Relaxed surfaces of AlCu4S5 (I-4)

Miller indices refer to the conventional cell with roughly a = 8.3 Å, c = 5.2 Å. A slab's termination, or an adsorbate's site, needn't be the most stable one. Unless it was free, the lattice is the bulk crystal's, which may come from another functional.

A (301) slab (5 Al, 20 Cu and 25 S atoms), relaxed in r2SCAN with the first 18 atoms held:
50
Lattice="8.2494 0 0 4.1247 8.8483 0 0 0 25.9021" pbc="T T F"
S 9.067 2.689 10.975
Cu 7.424 1.11 11.083
S 6.586 5.389 11.442
Cu 4.95 3.821 11.534
S 4.125 8.08 11.935
Cu 10.744 6.577 12.076
S 5.788 1.92 12.427
Al 4.125 0.386 12.544
S 3.307 4.625 12.898
Cu 1.63 3.115 13.049
S 9.067 7.306 13.408
Cu 7.424 5.727 13.516
S 2.462 1.157 13.875
Cu 4.95 8.438 13.967
S 8.249 3.849 14.368
Cu 6.62 2.346 14.509
S 5.788 6.537 14.86
Al 4.125 5.003 14.976
S 7.659 8.473 7.11
S 2.053 1.118 7.472
Cu 7.012 6.492 7.765
S 7.557 4.388 7.966
S 4.878 6.735 8.382
Al 0.413 0.047 8.576
Cu 6.129 2.876 8.615
S 6.599 0.719 8.909
Cu 8.914 8.078 8.997
Cu 3.422 5.35 9.259
S 4.168 3.352 9.468
Cu 2.46 1.919 9.635
S 9.834 6.264 9.991
Al 8.249 4.629 10.085
Cu 5.699 7.3 10.516
S 7.384 8.829 10.52
S 7.488 0.416 15.427
Cu 9.94 7.736 15.471
S 4.917 3.063 15.802
Cu 3.297 1.458 15.976
S 10.657 5.707 16.259
Cu 8.979 4.127 16.476
S 8.128 8.304 16.663
Cu 6.471 6.819 17.05
S 1.746 2.35 17.348
Al 8.401 0.793 17.554
Cu 6.166 3.087 17.622
Cu 3.785 6.618 17.593
S 7.345 4.912 17.678
Cu 5.21 0.779 17.787
S 5.173 7.849 18.599
S 6.8 1.525 19.015

A (301) slab (5 Al, 20 Cu and 25 S atoms), relaxed in r2SCAN with the first 18 atoms held:
50
Lattice="8.2494 0 0 4.1247 8.8483 0 0 0 25.9525" pbc="T T F"
S 6.586 0.771 10.95
Cu 9.074 8.053 11.042
S 4.125 3.463 11.444
Cu 2.495 1.96 11.584
S 9.913 6.151 11.935
Al 8.249 4.617 12.052
S 3.307 0.008 12.406
Cu 5.754 7.346 12.557
S 9.067 2.689 12.916
Cu 7.424 1.11 13.024
S 6.586 5.389 13.383
Cu 4.95 3.821 13.475
S 4.125 8.08 13.876
Cu 10.744 6.577 14.017
S 5.788 1.92 14.368
Al 4.125 0.386 14.485
S 3.307 4.625 14.839
Cu 1.63 3.115 14.99
S 5.237 6.442 7.204
S 3.764 7.997 7.479
S 5.099 2.566 7.751
Al 4.299 4.561 8.075
Cu 10.124 7.192 8.24
S 10.423 4.989 8.406
Cu 3.694 1.077 8.601
S 8.197 7.776 8.974
Cu 6.537 6.29 9.147
Cu 9.131 3.436 9.253
S 1.67 1.429 9.475
Al 4.144 8.748 9.672
Cu 5.688 2.686 10.008
S 7.295 4.334 10.001
Cu 3.202 5.272 10.493
S 4.864 6.844 10.6
Cu 7.422 5.709 15.425
S 9.095 7.306 15.372
S 2.456 1.167 15.809
Cu 4.929 8.408 15.938
S 8.189 3.769 16.271
Cu 6.55 2.267 16.531
S 5.685 6.428 16.766
Al 4 4.865 17.003
S 7.43 0.354 17.169
Cu 8.921 5.503 17.354
Cu 3.697 1.103 17.645
Cu 9.983 7.749 17.582
S 4.897 2.99 17.865
Cu 7.062 7.49 18.03
S 10.782 5.77 18.439
S 8.523 8.544 19.139

A (121) slab (4 Al, 16 Cu and 20 S atoms), relaxed in r2SCAN with the first 20 atoms held:
40
Lattice="6.3902 0 0 -3.1937 9.2243 0 0 0 23.9777" pbc="T T F"
S 2.13 -0.001 10.091
S 5.311 1.844 10.098
S 2.135 3.68 10.102
S -1.068 5.545 10.083
S 2.143 7.376 10.083
Cu 1.061 1.802 10.828
Al 1.066 5.534 10.845
Cu 1.036 9.208 10.814
Cu 4.264 3.713 10.883
Cu -2.1 7.412 10.853
S 4.257 0.011 13.095
S 1.078 1.842 13.096
S 4.261 3.69 13.104
S 1.052 5.535 13.11
S -2.124 7.37 13.115
Cu -0.029 3.674 13.826
Cu 3.192 5.492 13.841
Al 0 0 13.857
Cu 3.225 1.878 13.866
Cu 0.005 7.404 13.895
S 3.197 1.845 7.083
S 0.006 3.703 7.08
S -3.191 9.217 7.112
S 3.186 5.539 7.221
S -0.017 7.391 7.241
Cu 2.138 0.013 7.839
Al 5.329 1.853 7.81
Cu 2.145 3.694 7.803
Cu -1.086 5.533 7.785
Cu 2.101 7.37 7.797
Al 2.253 3.684 15.449
Cu -1.012 5.482 15.898
Cu 5.379 1.956 16.07
Cu 2.091 7.321 16.144
S 3.151 9.218 16.128
Cu 2.124 0.034 16.201
S -0.042 7.386 16.211
S 3.233 1.876 16.301
S 0.197 3.726 16.268
S 3.238 5.503 16.275

A (312) slab (6 Al, 24 Cu and 30 S atoms), relaxed in r2SCAN with the first 20 atoms held:
60
Lattice="6.3902 0 0 2.1281 15.0626 0 0 0 23.4398" pbc="T T F"
Cu 3.192 0.038 10.826
S 3.195 2.259 10.802
Cu 1.095 2.981 10.787
S 1.068 5.263 10.814
Al 5.325 6.025 10.802
S 5.338 8.29 10.802
Cu 3.198 9.021 10.76
S 3.182 11.288 10.799
Cu 7.424 12.058 10.835
S 7.449 14.32 10.793
Al 0 0 12.647
S 6.404 2.266 12.647
Cu 4.263 2.996 12.605
S 4.247 5.264 12.644
S 2.124 8.295 12.638
S 6.389 11.297 12.647
Cu 4.288 12.019 12.632
Cu 2.1 6.034 12.68
Cu 6.385 9.076 12.671
S 4.262 14.301 12.659
S 3.164 2.304 6.897
S 1.106 5.277 6.895
S 3.308 11.349 6.976
S 5.181 8.194 7.068
S 7.311 14.193 7.075
Cu 3.409 0.226 7.561
Al 1.339 3.244 7.631
Cu 5.597 6.146 7.576
Cu 3.383 9.243 7.591
Cu 7.754 12.158 7.574
Cu 6.325 8.921 8.815
Cu 8.428 14.966 8.803
Cu 4.127 2.975 8.864
Cu 2.038 6.016 8.879
Al 4.235 12.019 8.9
S 6.312 2.208 8.982
S 4.187 5.259 8.993
S 2.075 8.243 8.983
S 6.374 11.225 8.998
S 4.211 14.302 9.005
S 0.975 5.232 14.427
S 7.395 14.264 14.447
S 3.135 2.235 14.456
S 5.302 8.228 14.47
S 3.144 11.284 14.471
Cu 0.967 2.995 14.63
Cu 5.247 5.937 14.606
Al 3.159 9.005 14.563
Cu 7.359 11.974 14.562
Cu 5.215 15.011 14.64
Al 4.56 3.248 15.811
Cu 2.328 6.178 15.812
Cu 0.147 0.278 15.867
Cu 6.687 9.126 15.913
Cu 4.473 12.241 15.941
S 6.288 11.195 16.336
S 4.089 14.284 16.387
S 4.212 5.28 16.526
S 2.231 8.286 16.463
S 6.384 2.348 16.596

A (120) slab (6 Al, 24 Cu and 30 S atoms), relaxed in r2SCAN:
60
Lattice="5.2188 0 0 0 18.4461 0 0 0 23.3991" pbc="T T F"
S 3.648 5.505 6.781
S 4 12.847 6.847
S 4.014 16.597 6.856
S 4 2.007 7.085
S 4.123 8.985 7.154
Cu 4.918 0.066 7.509
Cu 4.925 10.948 7.524
Al 4.895 14.718 7.536
Cu 4.933 6.996 7.646
Cu 4.906 3.997 7.662
Cu 2.681 12.828 8.734
Cu 2.701 9.209 8.829
Cu 2.761 16.613 8.764
Al 2.697 1.861 8.897
Cu 2.81 5.518 8.852
S 1.383 11.006 8.93
S 1.413 14.735 8.899
S 1.405 18.434 8.926
S 1.38 3.707 9.048
S 1.374 7.348 9.04
Cu 0.104 11.048 10.748
S 3.925 12.874 10.668
Cu 5.193 14.771 10.685
S 3.929 16.61 10.697
S 3.952 1.846 10.811
S 3.944 9.232 10.787
Cu 0.025 18.417 10.754
Cu 0.056 3.711 10.877
S 3.904 5.528 10.87
Al 0.025 7.373 10.878
Al 2.635 12.917 12.522
S 1.294 14.763 12.529
Cu 2.665 16.58 12.523
Cu 2.635 1.874 12.645
S 1.335 11.058 12.612
S 1.343 18.444 12.588
S 1.32 3.68 12.702
Cu 2.583 5.519 12.715
S 1.316 7.417 12.731
Cu 2.713 9.243 12.651
S 3.983 12.943 14.359
S 3.989 16.584 14.351
S 4.015 1.857 14.473
S 4.023 5.556 14.5
S 3.992 9.285 14.469
Cu 0.2 14.773 14.547
Al 0.088 18.43 14.503
Cu 0.151 3.678 14.635
Cu 0.092 11.081 14.57
Cu 0.072 7.463 14.665
Cu 2.297 16.293 15.737
Cu 2.323 13.294 15.753
Cu 2.308 1.779 15.89
Al 2.286 5.573 15.863
Cu 2.316 9.342 15.875
S 1.513 11.306 16.245
S 1.391 18.284 16.314
S 1.404 3.694 16.543
S 1.391 7.444 16.552
S 1.038 14.786 16.618

A (101) slab (3 Al, 12 Cu and 15 S atoms), relaxed in r2SCAN with the first 10 atoms held:
30
Lattice="6.3902 0 0 1.0655 6.3008 0 0 0 26.7495" pbc="T T F"
S 5.311 3.417 11.48
Cu 4.23 1.441 11.741
S 2.13 1.8 12.368
Cu 2.159 6.145 12.565
S 5.337 0.181 13.259
Al 5.325 4.5 13.471
S 3.191 4.874 14.134
Cu 2.133 2.883 14.308
S 6.394 3.226 15.009
Cu 5.321 1.23 15.269
S 1.255 5.154 7.001
Cu 6.367 3.605 7.719
S 4.213 3.498 7.865
Cu 3.168 1.802 8.669
S 0.963 1.952 8.823
Al 1.068 6.179 8.935
S 4.272 0.271 9.747
Cu 4.232 4.573 9.799
S 2.144 5.027 10.604
Cu 1.062 3.025 10.845
S 3.177 1.617 15.928
Cu 3.185 5.931 16.151
S 0.007 0.003 16.81
Cu 6.459 4.272 16.991
S 4.239 4.55 17.561
Al 3.151 2.586 18.014
Cu 6.131 1.441 18.474
Cu 5.518 6.012 18.483
S 1.101 3.135 18.681
S 4.252 1.509 19.659

A (211) slab (8 Al, 32 Cu and 40 S atoms), relaxed in r2SCAN with the first 28 atoms held:
80
Lattice="9.7615 0 0 -4.1813 12.0771 0 0 0 26.1901" pbc="T T F"
Cu -0.692 3.173 11.327
Cu -2.782 9.212 11.327
S 9.053 0.895 11.446
S 6.962 6.933 11.446
Cu 6.951 0.15 11.861
Cu 4.861 6.189 11.861
S 4.892 3.935 12.049
S 2.802 9.973 12.049
Al 2.79 3.221 12.501
Al 0.699 9.26 12.501
S 2.785 0.961 12.665
S 0.694 7 12.665
Cu 0.676 0.203 13.095
Cu -1.415 6.242 13.095
S -1.393 4.026 13.254
S -3.484 10.065 13.254
Cu 6.315 3.319 13.722
Cu 4.225 9.358 13.722
S 6.283 1.055 13.846
S 4.192 7.094 13.846
Cu 4.189 0.356 14.34
Cu 2.098 6.395 14.34
S 2.081 4.116 14.458
S -0.009 10.155 14.458
Cu -0.02 3.371 14.873
Cu -2.111 9.41 14.873
S 0.011 1.117 15.061
S -2.079 7.156 15.061
S -1.218 9.42 6.807
S 0.461 4.6 7.643
Cu -1.753 11.272 7.711
S 8.424 0.842 7.797
S 6.352 6.807 7.795
Cu -2.881 8.987 8.138
Cu -0.851 2.938 8.196
S 2.019 9.801 8.444
S 4.049 3.824 8.454
Cu 4.589 5.887 8.698
Cu -0.129 9.474 8.705
Cu 2.506 11.882 8.663
Cu 1.948 3.229 8.769
S 0.106 6.312 8.848
S 2.069 0.899 8.981
Al -0.006 0.085 9.435
Al 7.635 6.02 9.455
S 7.529 3.775 9.725
S 5.522 9.877 9.656
Cu 5.399 3.031 10.016
Cu 3.387 9.109 10.032
S 5.553 0.825 10.242
S 3.449 6.895 10.267
Cu 3.477 0.132 10.665
Cu 1.425 6.127 10.742
S -0.679 9.924 10.831
S 1.382 3.884 10.896
Al 5.57 6.431 15.512
Al 7.66 0.428 15.573
S 5.504 4.177 15.667
S 3.476 10.232 15.671
S 3.404 1.296 16.204
S 1.272 7.338 16.192
Cu 1.362 9.569 16.236
Cu 3.384 3.541 16.266
Cu 7.15 3.293 16.826
Cu 1.357 0.64 16.876
S -0.698 4.362 16.87
Cu -0.778 6.658 16.896
Cu 5.129 9.328 16.86
S -2.708 10.393 16.9
Cu 4.968 0.387 17.351
Cu 2.689 6.227 17.356
S 4.707 7.241 17.448
S 6.991 1.256 17.545
Al 0.87 3.27 18.024
Al -1.036 9.437 18.021
S 2.788 4.279 18.347
Cu 6.649 7.262 18.309
S 0.861 10.468 18.28
S 0.517 1.304 18.804
S -1.129 7.492 19.024

A (110) slab (6 Al, 24 Cu and 30 S atoms), relaxed in r2SCAN with the first 32 atoms held:
60
Lattice="6.3902 0 0 2.1281 9.5277 0 0 0 32.2086" pbc="T T F"
Cu 1.094 3.303 11.737
Cu 5.353 8.067 11.737
S 5.337 3.818 12.31
S 3.206 8.582 12.31
Cu 4.23 1.937 12.903
Cu 2.099 6.701 12.903
S 2.13 2.382 13.472
S 6.389 7.146 13.472
Cu 1.061 0.519 14.041
Cu 5.321 5.283 14.041
S 5.311 0.948 14.634
S 3.18 5.712 14.634
Cu 2.133 3.768 15.208
Cu 6.392 8.532 15.208
S 6.394 4.288 15.791
S 4.263 9.052 15.791
Al 5.325 2.382 16.389
Al 3.194 7.146 16.389
S 3.191 2.855 16.986
S 7.45 7.619 16.986
Cu 2.159 0.921 17.57
Cu 6.419 5.685 17.57
S 6.402 1.437 18.143
S 4.271 6.2 18.143
Cu 3.165 4.319 18.736
Cu 7.424 9.083 18.736
S 3.195 0 19.305
S 1.064 4.764 19.305
Cu 6.386 2.901 19.874
Cu 4.255 7.665 19.874
S 4.246 3.33 20.468
S 2.115 8.094 20.468
S 3.084 0.157 7.218
Cu 6.875 8.632 7.986
Cu 4.576 8.072 8.523
S 4.063 3.503 8.577
S 2.371 8.108 8.812
Cu 3.37 1.353 9.099
Cu 5.942 2.719 9.128
Cu 7.455 6.61 9.724
S 1.266 1.836 9.997
S 5.29 6.585 10.001
Al 4.195 4.643 10.49
Al 0.053 0.035 10.582
S 4.292 0.488 11.107
S 2.102 5.241 11.154
Cu 3.258 1.333 21.125
Cu 7.513 6.13 21.051
S 5.371 6.706 21.523
S 1.053 1.796 21.598
Al 4.322 4.83 22.187
Al 8.47 9.455 22.306
S 2.174 5.153 22.817
S 4.217 0.362 22.902
Cu 7.08 3.471 22.907
Cu 5.361 7.934 23.461
S 3.152 8.469 24.012
S 5.489 4.362 24.138
Cu 1.646 6.919 24.073
S 6.072 6.278 24.846

A (231) slab (10 Al, 40 Cu and 50 S atoms), relaxed in r2SCAN with the first 38 atoms held:
100
Lattice="12.7804 0 0 -1.0626 13.2614 0 0 0 24.9254" pbc="T T F"
S 0.007 11.287 10.435
S 6.397 11.287 10.435
Al 0 0 10.737
Al 6.39 0 10.737
S 3.183 9.499 10.848
S 9.573 9.499 10.848
Cu 2.136 11.497 11.188
Cu 8.526 11.497 11.188
S 0.001 7.7 11.261
S 6.392 7.7 11.261
Cu 5.323 9.623 11.569
Cu 11.714 9.623 11.569
S 3.209 5.899 11.673
S 9.599 5.899 11.673
Cu 2.102 7.85 11.968
Cu 8.492 7.85 11.968
S -0.003 4.116 12.088
S 6.388 4.116 12.088
Cu 5.356 6.109 12.414
Cu 11.746 6.109 12.414
S 3.201 2.304 12.531
S 9.591 2.304 12.531
Al 2.131 4.278 12.832
Al 8.521 4.278 12.832
S -0.013 0.516 12.943
S 6.377 0.516 12.943
Cu 5.329 2.514 13.283
Cu 11.72 2.514 13.283
S 2.132 11.979 13.356
S 8.523 11.979 13.356
Cu 2.127 0.64 13.665
Cu 8.517 0.64 13.665
S 5.34 10.177 13.768
S 11.73 10.177 13.768
Cu 4.233 12.128 14.063
Cu 10.623 12.128 14.063
S 2.128 8.395 14.183
S 8.519 8.395 14.183
S 1.11 12.076 6.662
S 10.658 10.307 7.226
S 4.189 10.622 7.466
S 7.477 8.735 7.895
S 1.029 8.761 7.924
Cu 1.707 0.317 8.076
Cu -0.03 10.746 8.054
Cu 2.744 12.191 8.068
S 4.247 7.015 8.328
S 10.643 6.904 8.367
Cu 6.101 10.325 8.456
Cu 10.044 11.843 8.526
Al 9.612 8.875 8.617
Al 3.167 8.955 8.617
S 7.399 5.236 8.915
S 1.085 5.303 8.863
Cu -0.026 7.181 9.075
Cu 6.381 7.165 9.075
S 4.233 3.454 9.237
S 10.635 3.458 9.245
S 7.395 1.593 9.527
Cu 9.498 5.313 9.474
Cu 3.192 5.366 9.454
S 1.019 1.675 9.592
Cu -0.066 3.715 9.827
Cu 6.326 3.557 9.868
S 3.203 13.1 10.026
S 9.562 13.204 10.076
Cu 3.211 1.837 10.305
Cu 9.488 1.921 10.271
S 5.461 6.615 14.609
S 11.718 6.638 14.622
Cu 1.096 10.412 14.616
Cu 7.488 10.42 14.618
Cu 1.105 6.609 14.846
S 8.432 4.812 15.04
Al 4.278 8.531 14.96
Al 10.601 8.576 14.965
S 2.113 4.695 15.074
Cu 4.308 4.843 15.14
Cu 10.601 4.864 15.205
S 5.261 2.937 15.54
Cu 7.412 2.958 15.536
S 11.638 3.009 15.521
Cu 7.508 6.868 15.536
Cu 1.003 2.863 15.557
Cu 10.682 1.084 15.787
Cu 4.297 1.043 15.866
S 8.492 1.134 16.021
Al 6.402 12.433 16.001
S 2.124 1.081 16.071
Al 0.093 12.375 16.19
S 4.239 12.471 16.437
S 10.695 12.56 16.434
Cu 9.752 10.651 16.81
S 0.979 10.544 16.924
Cu 3.175 10.572 16.901
S 7.524 10.788 16.931
S 4.43 8.811 17.171
Cu 6.604 8.768 17.187
S 10.205 8.573 17.261
S 8.367 7.502 17.536
